Relaxed structures: P63/mmc Tb(0001) on P63/mmc Dy(0001)

1 cell of Tb(0001) on 1 of Dy(0001), with [1-210] along [11-20]; the film is strained by −0.4% and −0.4% in the plane and +0.4% along its normal. The learned potential PET-MAD placed the film on the substrate, for up to three pairs of terminations. DFT then relaxed up to 6 Å on each side of the interface, with the rest of the substrate held and the rest of the film rigid, and the same atoms of each slab alone.

The interface (Dy5Tb5), relaxed in r2SCAN+rVV10:
10
Lattice="3.6199 0 0 -1.8099 3.1349 0 0 0 40.32" pbc="T T F"
Dy 1.81 1.032 7.385
Dy 0.001 2.087 10.129
Dy 1.81 1.045 12.988
Dy 0.008 2.092 15.808
Dy 1.823 1.048 18.608
Tb 0.018 2.097 21.427
Tb 1.837 1.051 24.245
Tb 0.03 2.098 27.058
Tb 1.843 1.052 29.927
Tb 0.041 2.091 32.671

The strained slab of P63/mmc Tb(0001) alone (Tb5), relaxed in r2SCAN+rVV10:
5
Lattice="3.6199 0 0 -1.8099 3.1349 0 0 0 25.6" pbc="T T F"
Tb 0.037 2.089 7.182
Tb 1.846 1.053 9.934
Tb 0.04 2.102 12.806
Tb 1.853 1.056 15.674
Tb 0.051 2.096 18.418
